Relaxed structures from a DFT study of Be on Cu's site at the intrinsic stacking fault on (111) in Cu (Fm-3m)

They can include metastable forms and reference structures, such as a clean host or a free molecule. Learned potentials proposed many of the starting structures, and made any amorphous part.

A guest at one site (BeCu131), relaxed in r2SCAN:
132
Lattice="7.5852 -4.3793 0 0 8.7586 0 0 0 22.7193" pbc="T T T"
Cu 5.058 -2.92 2.062
Cu 1.264 -0.73 2.063
Cu 3.793 -0.73 2.063
Cu 6.322 -0.73 2.062
Cu 0 1.46 2.063
Cu 2.528 1.46 2.063
Cu 5.056 1.459 2.062
Cu 3.792 3.649 2.062
Cu 6.32 3.649 2.063
Cu 1.264 3.65 2.063
Cu 0 5.84 2.062
Cu 2.528 5.84 2.062
Cu 6.322 -3.65 4.13
Cu 2.529 -1.459 4.13
Cu 5.059 -1.461 4.128
Cu 1.264 0.73 4.131
Cu 3.792 0.729 4.13
Cu 6.321 0.73 4.125
Cu 0.001 2.919 4.13
Cu 2.527 2.919 4.13
Cu 5.055 2.918 4.128
Cu 1.264 5.112 4.128
Cu 3.793 5.109 4.125
Cu 0 7.3 4.13
Cu 3.795 -2.191 6.19
Cu 6.326 -2.193 6.199
Cu 0.002 0.001 6.201
Cu 2.527 0.001 6.201
Cu 5.059 -0.001 6.19
Cu 1.264 2.188 6.201
Cu 3.787 2.187 6.199
Cu 6.319 2.189 6.19
Cu 0 4.382 6.19
Cu 2.528 4.382 6.19
Cu 5.055 4.378 6.19
Cu 1.264 6.575 6.199
Cu 1.264 -0.71 8.287
Cu 3.799 -0.734 8.251
Cu 6.327 -0.732 8.255
Cu 0.017 1.45 8.287
Cu 2.511 1.45 8.287
Cu 5.052 1.456 8.255
Cu 7.584 1.466 8.255
Cu 3.787 3.647 8.255
Cu 6.314 3.646 8.251
Cu 1.264 3.657 8.251
Cu 2.529 5.845 8.255
Cu 5.062 5.835 8.255
Cu 6.353 -3.656 10.318
Cu 5.064 -1.464 10.317
Cu 2.518 -1.429 10.318
Be 1.264 0.73 10.323
Cu 3.761 0.723 10.318
Cu 6.321 0.73 10.317
Cu 0.022 2.896 10.318
Cu 2.507 2.896 10.318
Cu 5.05 2.916 10.317
Cu 1.264 5.117 10.317
Cu 3.793 5.109 10.317
Cu 0.01 7.329 10.318
Cu 5.061 -2.922 12.386
Cu 1.264 -0.712 12.357
Cu 3.798 -0.733 12.391
Cu 6.325 -0.732 12.386
Cu 0.015 1.451 12.357
Cu 2.513 1.451 12.357
Cu 5.053 1.457 12.386
Cu 3.789 3.647 12.386
Cu 6.316 3.646 12.391
Cu 1.264 3.655 12.391
Cu 0 5.844 12.386
Cu 2.528 5.844 12.386
Cu 6.324 -3.648 14.45
Cu 2.525 -1.458 14.45
Cu 1.264 0.73 14.448
Cu 3.789 0.731 14.45
Cu 0 2.916 14.45
Cu 2.528 2.916 14.45
Cu 0.003 7.301 14.45
Cu 5.057 -1.46 14.455
Cu 6.321 0.73 14.454
Cu 5.056 2.919 14.455
Cu 1.264 5.11 14.455
Cu 3.793 5.109 14.454
Cu 3.792 -2.189 16.517
Cu 6.321 -2.19 16.517
Cu 0 0 16.516
Cu 2.528 0 16.516
Cu 5.056 0.001 16.517
Cu 1.264 2.189 16.516
Cu 3.792 2.19 16.517
Cu 6.322 2.19 16.517
Cu 0 4.378 16.517
Cu 2.529 4.378 16.517
Cu 5.058 4.38 16.517
Cu 1.264 6.569 16.517
Cu 5.057 -2.919 18.583
Cu 1.264 -0.73 18.583
Cu 3.792 -0.73 18.583
Cu 6.321 -0.73 18.583
Cu 0 1.46 18.583
Cu 2.528 1.46 18.583
Cu 5.057 1.46 18.583
Cu 1.264 3.649 18.583
Cu 3.793 3.649 18.583
Cu 6.321 3.65 18.583
Cu 0 5.839 18.583
Cu 2.528 5.839 18.583
Cu 6.321 -3.649 20.649
Cu 2.529 -1.46 20.649
Cu 5.057 -1.46 20.649
Cu 1.264 0.73 20.649
Cu 3.793 0.73 20.649
Cu 6.321 0.73 20.649
Cu 0 2.92 20.649
Cu 2.528 2.92 20.649
Cu 5.057 2.92 20.649
Cu 1.264 5.109 20.649
Cu 3.793 5.109 20.649
Cu 0 7.299 20.649
Cu 3.793 -2.19 22.715
Cu 6.321 -2.19 22.715
Cu 0 0 22.716
Cu 2.528 0 22.716
Cu 5.057 0 22.715
Cu 1.264 2.19 22.716
Cu 3.792 2.189 22.715
Cu 6.321 2.19 22.715
Cu 0 4.379 22.715
Cu 2.528 4.379 22.715
Cu 5.057 4.379 22.715
Cu 1.264 6.569 22.715

A guest at one site (BeCu131), relaxed in r2SCAN:
132
Lattice="7.5852 -4.3793 0 0 8.7586 0 0 0 22.7193" pbc="T T T"
Cu 0 0 -0.002
Cu 2.528 0 -0.001
Cu 5.057 0 -0.002
Cu 1.264 2.19 -0.001
Cu 3.793 2.19 -0.001
Cu 2.528 4.38 -0.002
Cu 5.057 -2.92 2.062
Cu 1.264 -0.729 2.065
Cu 3.793 -0.729 2.065
Cu 6.323 -0.731 2.064
Cu 0 1.459 2.065
Cu 2.528 1.46 2.065
Cu 5.056 1.459 2.065
Cu 1.265 3.649 2.065
Cu 3.792 3.649 2.065
Cu 6.319 3.648 2.064
Cu 0 5.839 2.062
Cu 2.528 5.841 2.064
Cu 2.528 -1.454 4.134
Cu 5.059 -1.461 4.127
Cu 1.266 0.731 4.134
Cu 3.791 0.731 4.134
Cu 6.323 0.729 4.127
Cu 0.005 2.917 4.134
Cu 2.528 2.918 4.134
Cu 5.052 2.917 4.134
Cu 7.583 2.919 4.127
Cu 1.264 5.111 4.127
Cu 3.792 5.111 4.127
Cu 6.319 5.108 4.127
Cu 3.793 -2.184 6.193
Cu 6.326 -2.192 6.193
Cu 2.528 0.02 6.219
Cu 5.061 -0.002 6.188
Cu 1.282 2.18 6.219
Cu 3.775 2.18 6.219
Cu 6.316 2.187 6.193
Cu 0.005 4.376 6.193
Cu 2.528 4.384 6.188
Cu 5.052 4.376 6.193
Cu 7.581 4.377 6.188
Cu 1.264 6.575 6.193
Cu 6.322 -0.73 8.25
Cu 6.32 3.649 8.25
Cu 2.528 5.84 8.25
Cu 5.057 -2.92 8.25
Cu 1.279 -0.703 8.25
Cu 3.777 -0.703 8.25
Cu 0.031 1.459 8.25
Be 2.528 1.46 8.255
Cu 5.025 1.459 8.25
Cu 1.28 3.623 8.25
Cu 3.777 3.623 8.25
Cu 0 5.839 8.25
Cu 6.325 -3.648 10.311
Cu 5.053 -1.457 10.311
Cu 7.583 -1.458 10.317
Cu 1.28 0.739 10.288
Cu 3.777 0.739 10.288
Cu 6.317 0.731 10.311
Cu 2.528 2.901 10.288
Cu 5.059 2.921 10.317
Cu 1.265 5.105 10.311
Cu 3.792 5.105 10.311
Cu 0.003 7.302 10.311
Cu 2.528 7.296 10.317
Cu 5.057 -2.92 12.385
Cu 1.264 -0.727 12.383
Cu 3.793 -0.727 12.383
Cu 6.321 -0.73 12.387
Cu 0.003 1.458 12.383
Cu 2.528 1.46 12.384
Cu 5.054 1.458 12.383
Cu 1.267 3.648 12.383
Cu 3.79 3.648 12.383
Cu 6.321 3.649 12.387
Cu 0 5.839 12.385
Cu 2.528 5.839 12.387
Cu 6.321 -3.649 14.454
Cu 2.528 -1.46 14.454
Cu 5.056 -1.46 14.454
Cu 1.264 0.73 14.455
Cu 3.793 0.73 14.455
Cu 6.321 0.73 14.454
Cu 0 2.919 14.454
Cu 2.528 2.919 14.455
Cu 5.057 2.919 14.454
Cu 1.264 5.109 14.454
Cu 3.793 5.109 14.454
Cu 0.001 7.299 14.454
Cu 3.792 -2.19 16.519
Cu 6.321 -2.189 16.519
Cu 0 0 16.519
Cu 2.528 0 16.519
Cu 5.057 0 16.519
Cu 1.264 2.19 16.519
Cu 3.793 2.19 16.519
Cu 6.321 2.19 16.519
Cu 0 4.379 16.519
Cu 2.528 4.379 16.519
Cu 5.057 4.379 16.519
Cu 1.264 6.569 16.519
Cu 5.057 -2.92 18.585
Cu 1.264 -0.73 18.585
Cu 3.793 -0.73 18.585
Cu 6.321 -0.73 18.585
Cu 0 1.46 18.585
Cu 2.528 1.46 18.585
Cu 5.057 1.46 18.585
Cu 1.264 3.65 18.585
Cu 3.793 3.65 18.585
Cu 6.321 3.649 18.585
Cu 0 5.839 18.585
Cu 2.528 5.839 18.585
Cu 6.321 -3.649 20.651
Cu 2.528 -1.459 20.651
Cu 5.057 -1.46 20.651
Cu 1.264 0.73 20.652
Cu 3.793 0.73 20.652
Cu 6.321 0.73 20.651
Cu 0 2.919 20.651
Cu 2.528 2.919 20.652
Cu 5.056 2.919 20.651
Cu 1.264 5.109 20.651
Cu 3.793 5.109 20.651
Cu 0 7.299 20.651
Cu 3.792 -2.189 22.717
Cu 6.322 -2.19 22.717
Cu 6.32 2.189 22.717
Cu 0.001 4.379 22.717
Cu 5.056 4.379 22.717
Cu 1.264 6.57 22.717

A guest at one site (BeCu131), relaxed in r2SCAN:
132
Lattice="7.5852 -4.3793 0 0 8.7586 0 0 0 22.7193" pbc="T T T"
Cu 3.794 -2.191 0
Cu 6.321 -2.19 0.001
Cu 0 0 0
Cu 2.528 0 0.001
Cu 1.264 2.19 0.001
Cu 3.791 2.189 0
Cu 6.321 2.19 0.001
Cu 0 4.381 0
Cu 5.057 4.379 0.001
Cu 1.264 6.569 0.001
Cu 5.061 -2.922 2.07
Cu 1.263 -0.729 2.069
Cu 3.794 -0.731 2.063
Cu 6.321 -0.728 2.063
Cu 0 1.458 2.069
Cu 2.524 1.457 2.07
Cu 5.055 1.459 2.063
Cu 3.791 3.648 2.063
Cu 1.264 3.651 2.063
Cu 6.322 3.65 2.069
Cu 0 5.844 2.07
Cu 2.53 5.838 2.063
Cu 2.532 -1.462 4.124
Cu 5.062 -1.463 4.129
Cu 3.788 0.727 4.129
Cu 6.321 0.736 4.129
Cu 0 2.924 4.124
Cu 2.524 2.917 4.129
Cu 5.053 2.917 4.124
Cu 1.264 5.115 4.129
Cu 3.798 5.106 4.129
Cu 6.338 -3.659 4.154
Cu 1.247 0.72 4.154
Cu 0 7.319 4.154
Cu 3.793 -2.19 6.187
Cu 6.337 -2.217 6.187
Be 0 0 6.188
Cu 2.497 0 6.187
Cu 5.057 0 6.187
Cu 1.248 2.162 6.187
Cu 3.793 2.19 6.187
Cu 6.337 2.217 6.187
Cu 0 4.379 6.187
Cu 2.528 4.379 6.187
Cu 5.088 4.379 6.187
Cu 1.248 6.596 6.187
Cu 5.053 -2.917 8.25
Cu 1.247 -0.72 8.22
Cu 3.788 -0.727 8.244
Cu 6.321 -0.735 8.244
Cu 0 1.44 8.22
Cu 2.532 1.462 8.25
Cu 5.061 1.463 8.244
Cu 1.264 3.644 8.244
Cu 3.797 3.652 8.244
Cu 6.338 3.659 8.22
Cu 0 5.835 8.25
Cu 2.524 5.842 8.244
Cu 6.322 -3.65 10.308
Cu 2.524 -1.457 10.308
Cu 5.055 -1.459 10.314
Cu 1.263 0.729 10.308
Cu 3.794 0.731 10.314
Cu 6.321 0.728 10.314
Cu 0 2.915 10.308
Cu 2.53 2.92 10.314
Cu 5.061 2.922 10.308
Cu 1.264 5.108 10.314
Cu 3.791 5.11 10.314
Cu 0 7.301 10.308
Cu 5.057 -2.92 12.387
Cu 1.264 -0.73 12.387
Cu 3.792 -0.73 12.387
Cu 6.321 -0.73 12.387
Cu 0 1.46 12.387
Cu 2.528 1.459 12.387
Cu 5.057 1.46 12.387
Cu 1.264 3.649 12.387
Cu 3.793 3.649 12.387
Cu 6.321 3.649 12.387
Cu 0 5.84 12.387
Cu 2.528 5.84 12.387
Cu 6.321 -3.65 14.456
Cu 2.528 -1.46 14.456
Cu 5.057 -1.46 14.456
Cu 1.264 0.73 14.456
Cu 3.792 0.73 14.456
Cu 6.321 0.73 14.456
Cu 0 2.919 14.456
Cu 2.528 2.919 14.456
Cu 5.057 2.92 14.456
Cu 1.264 5.109 14.456
Cu 3.793 5.109 14.456
Cu 0 7.299 14.456
Cu 3.793 -2.19 16.522
Cu 6.321 -2.189 16.521
Cu 0 0 16.522
Cu 2.529 0 16.521
Cu 5.057 0 16.521
Cu 1.264 2.19 16.521
Cu 3.792 2.19 16.522
Cu 6.321 2.19 16.521
Cu 0 4.379 16.522
Cu 2.528 4.379 16.521
Cu 5.057 4.379 16.521
Cu 1.264 6.569 16.521
Cu 5.057 -2.92 18.587
Cu 1.264 -0.73 18.588
Cu 3.793 -0.73 18.587
Cu 6.321 -0.73 18.587
Cu 0 1.46 18.588
Cu 2.528 1.46 18.587
Cu 5.057 1.46 18.587
Cu 1.264 3.649 18.587
Cu 3.793 3.649 18.587
Cu 6.321 3.649 18.588
Cu 0 5.839 18.587
Cu 2.528 5.839 18.587
Cu 6.321 -3.649 20.654
Cu 2.529 -1.46 20.653
Cu 5.057 -1.46 20.653
Cu 1.264 0.73 20.654
Cu 3.792 0.73 20.653
Cu 6.321 0.731 20.653
Cu 0 2.92 20.653
Cu 2.528 2.919 20.653
Cu 5.056 2.919 20.653
Cu 1.264 5.11 20.653
Cu 3.793 5.109 20.653
Cu 0 7.299 20.654
Cu 5.057 0 22.716
Cu 2.528 4.379 22.716

A guest at one site (BeCu131), relaxed in r2SCAN:
132
Lattice="7.5852 -4.3793 0 0 8.7586 0 0 0 22.7193" pbc="T T T"
Cu 3.792 -2.184 0.001
Cu 6.326 -2.192 0.001
Cu 2.528 0.02 0.026
Cu 1.281 2.18 0.026
Cu 3.775 2.18 0.026
Cu 6.316 2.187 0.001
Cu 0.005 4.376 0.001
Cu 5.052 4.376 0.001
Cu 1.264 6.575 0.001
Cu 5.057 -2.92 2.059
Cu 1.28 -0.703 2.059
Cu 3.777 -0.703 2.059
Cu 6.321 -0.73 2.059
Cu 0.031 1.46 2.059
Be 2.528 1.46 2.06
Cu 5.025 1.46 2.059
Cu 1.28 3.622 2.059
Cu 3.777 3.622 2.059
Cu 6.321 3.649 2.059
Cu 0 5.839 2.059
Cu 2.528 5.839 2.059
Cu 6.326 -3.647 4.117
Cu 5.052 -1.457 4.117
Cu 7.581 -1.457 4.123
Cu 1.281 0.74 4.093
Cu 3.775 0.74 4.093
Cu 6.316 0.733 4.117
Cu 2.528 2.9 4.093
Cu 5.061 2.922 4.123
Cu 1.264 5.104 4.117
Cu 3.792 5.104 4.117
Cu 0.005 7.302 4.117
Cu 2.528 7.294 4.123
Cu 6.319 -2.189 6.183
Cu 0.005 0.003 6.177
Cu 2.528 0.002 6.177
Cu 5.052 0.003 6.177
Cu 7.584 0.001 6.183
Cu 1.266 2.189 6.177
Cu 3.791 2.189 6.177
Cu 6.323 2.191 6.183
Cu 2.528 4.374 6.177
Cu 5.058 4.38 6.183
Cu 1.264 6.567 6.183
Cu 3.792 6.567 6.183
Cu 5.057 -2.92 8.248
Cu 1.265 -0.73 8.245
Cu 3.792 -0.73 8.245
Cu 6.32 -0.729 8.246
Cu 0 1.46 8.245
Cu 2.528 1.46 8.245
Cu 5.056 1.46 8.245
Cu 1.264 3.649 8.245
Cu 3.793 3.649 8.245
Cu 6.322 3.65 8.246
Cu 0 5.839 8.248
Cu 2.528 5.837 8.246
Cu 6.322 -3.649 10.315
Cu 2.528 -1.46 10.315
Cu 5.056 -1.459 10.315
Cu 1.264 0.73 10.314
Cu 3.792 0.73 10.314
Cu 6.32 0.73 10.315
Cu 0 2.92 10.315
Cu 2.528 2.919 10.314
Cu 5.057 2.92 10.315
Cu 1.264 5.109 10.315
Cu 3.792 5.109 10.315
Cu 0 7.299 10.315
Cu 5.057 -2.92 12.39
Cu 1.264 -0.73 12.391
Cu 3.793 -0.73 12.391
Cu 6.321 -0.73 12.391
Cu 0 1.46 12.391
Cu 2.528 1.46 12.39
Cu 5.057 1.46 12.391
Cu 1.264 3.65 12.391
Cu 3.792 3.65 12.391
Cu 6.321 3.649 12.391
Cu 0 5.839 12.39
Cu 2.528 5.839 12.391
Cu 6.321 -3.649 14.46
Cu 2.528 -1.459 14.46
Cu 5.057 -1.46 14.46
Cu 1.264 0.73 14.461
Cu 3.792 0.73 14.461
Cu 6.321 0.73 14.46
Cu 0 2.919 14.46
Cu 2.528 2.919 14.461
Cu 5.056 2.919 14.46
Cu 1.264 5.109 14.46
Cu 3.793 5.109 14.46
Cu 0 7.299 14.46
Cu 3.792 -2.189 16.525
Cu 6.322 -2.19 16.525
Cu 0 0 16.526
Cu 2.528 0 16.526
Cu 5.057 0 16.526
Cu 1.264 2.19 16.526
Cu 3.793 2.19 16.526
Cu 6.32 2.189 16.525
Cu 0 4.379 16.525
Cu 2.528 4.38 16.526
Cu 5.056 4.379 16.525
Cu 1.264 6.57 16.525
Cu 5.057 -2.92 18.588
Cu 1.264 -0.729 18.592
Cu 3.793 -0.729 18.592
Cu 6.322 -0.731 18.591
Cu 0 1.459 18.592
Cu 2.528 1.46 18.592
Cu 5.056 1.459 18.592
Cu 1.265 3.649 18.592
Cu 3.792 3.649 18.592
Cu 6.32 3.649 18.591
Cu 0 5.839 18.588
Cu 2.528 5.841 18.591
Cu 2.528 -1.455 20.661
Cu 5.058 -1.461 20.654
Cu 1.266 0.731 20.66
Cu 3.791 0.731 20.66
Cu 6.323 0.729 20.654
Cu 0.005 2.917 20.661
Cu 2.528 2.918 20.66
Cu 5.052 2.917 20.661
Cu 7.583 2.919 20.654
Cu 1.264 5.111 20.654
Cu 3.792 5.111 20.654
Cu 6.319 5.108 20.654
Cu 5.061 -0.002 22.715
Cu 2.528 4.384 22.715
Cu 7.581 4.377 22.715

A guest at one site (BeCu131), relaxed in r2SCAN:
132
Lattice="7.5852 -4.3793 0 0 8.7586 0 0 0 22.7193" pbc="T T T"
Cu 1.247 -0.72 2.029
Cu 0 1.44 2.029
Cu 6.338 3.659 2.029
Cu 5.053 -2.917 2.059
Cu 3.788 -0.727 2.053
Cu 6.321 -0.735 2.053
Cu 2.532 1.462 2.059
Cu 5.062 1.463 2.053
Cu 1.264 3.644 2.053
Cu 3.797 3.652 2.053
Cu 0 5.834 2.059
Cu 2.524 5.842 2.053
Cu 6.322 -3.65 4.113
Cu 2.524 -1.457 4.113
Cu 5.055 -1.459 4.119
Cu 1.263 0.729 4.113
Cu 3.794 0.731 4.119
Cu 6.321 0.728 4.119
Cu 0 2.914 4.113
Cu 2.53 2.92 4.119
Cu 5.061 2.922 4.113
Cu 1.264 5.107 4.119
Cu 3.791 5.11 4.119
Cu 0 7.3 4.113
Cu 3.791 -2.189 6.182
Cu 6.321 -2.19 6.181
Cu 0 0 6.182
Cu 2.528 0 6.181
Cu 5.057 0 6.185
Cu 1.264 2.189 6.181
Cu 3.794 2.19 6.182
Cu 6.321 2.19 6.181
Cu 0 4.378 6.182
Cu 2.528 4.379 6.185
Cu 5.057 4.38 6.181
Cu 1.264 6.569 6.181
Cu 5.056 -2.919 8.247
Cu 1.264 -0.73 8.247
Cu 3.792 -0.73 8.248
Cu 6.321 -0.731 8.248
Cu 0 1.46 8.247
Cu 2.529 1.46 8.247
Cu 5.057 1.46 8.248
Cu 1.264 3.649 8.248
Cu 3.793 3.65 8.248
Cu 6.321 3.649 8.247
Cu 0 5.839 8.247
Cu 2.528 5.84 8.248
Cu 6.321 -3.649 10.316
Cu 2.528 -1.46 10.317
Cu 5.057 -1.46 10.317
Cu 1.264 0.73 10.316
Cu 3.793 0.73 10.317
Cu 6.321 0.73 10.317
Cu 0 2.919 10.317
Cu 2.528 2.92 10.317
Cu 5.057 2.92 10.317
Cu 1.264 5.109 10.317
Cu 3.793 5.109 10.317
Cu 0 7.299 10.316
Cu 5.057 -2.92 12.392
Cu 1.264 -0.73 12.393
Cu 3.793 -0.73 12.393
Cu 6.321 -0.73 12.393
Cu 0 1.46 12.393
Cu 2.528 1.46 12.392
Cu 5.057 1.46 12.393
Cu 1.264 3.649 12.393
Cu 3.793 3.649 12.393
Cu 6.321 3.649 12.393
Cu 0 5.839 12.392
Cu 2.528 5.839 12.393
Cu 6.321 -3.649 14.463
Cu 2.529 -1.46 14.462
Cu 5.057 -1.46 14.462
Cu 1.264 0.73 14.463
Cu 3.792 0.73 14.462
Cu 6.321 0.731 14.462
Cu 0 2.92 14.462
Cu 2.528 2.919 14.462
Cu 5.056 2.919 14.462
Cu 1.264 5.11 14.462
Cu 3.793 5.109 14.462
Cu 0 7.299 14.463
Cu 3.794 -2.19 16.527
Cu 6.321 -2.19 16.528
Cu 0 0 16.528
Cu 2.528 0 16.528
Cu 5.057 0 16.525
Cu 1.264 2.19 16.528
Cu 3.791 2.189 16.527
Cu 6.321 2.19 16.528
Cu 0 4.381 16.527
Cu 2.528 4.379 16.525
Cu 5.057 4.379 16.528
Cu 1.264 6.569 16.528
Cu 5.061 -2.922 18.597
Cu 1.263 -0.729 18.596
Cu 3.794 -0.731 18.59
Cu 6.321 -0.728 18.59
Cu 0 1.458 18.596
Cu 2.524 1.457 18.597
Cu 5.055 1.459 18.59
Cu 3.791 3.648 18.59
Cu 1.264 3.651 18.59
Cu 6.322 3.65 18.596
Cu 0 5.844 18.597
Cu 2.53 5.838 18.59
Cu 6.338 -3.659 20.681
Cu 2.532 -1.462 20.651
Cu 5.062 -1.463 20.656
Cu 1.247 0.72 20.681
Cu 3.788 0.727 20.656
Cu 6.321 0.735 20.656
Cu 0 2.924 20.651
Cu 2.524 2.917 20.656
Cu 5.053 2.917 20.651
Cu 1.264 5.115 20.656
Cu 3.797 5.106 20.656
Cu 0 7.319 20.681
Cu 3.793 -2.19 22.714
Cu 6.337 -2.217 22.714
Be 0 0 22.714
Cu 2.497 0 22.714
Cu 5.057 0 22.714
Cu 1.248 2.162 22.714
Cu 3.793 2.19 22.714
Cu 6.337 2.217 22.714
Cu 0 4.379 22.714
Cu 2.528 4.379 22.714
Cu 5.088 4.379 22.714
Cu 1.248 6.596 22.714
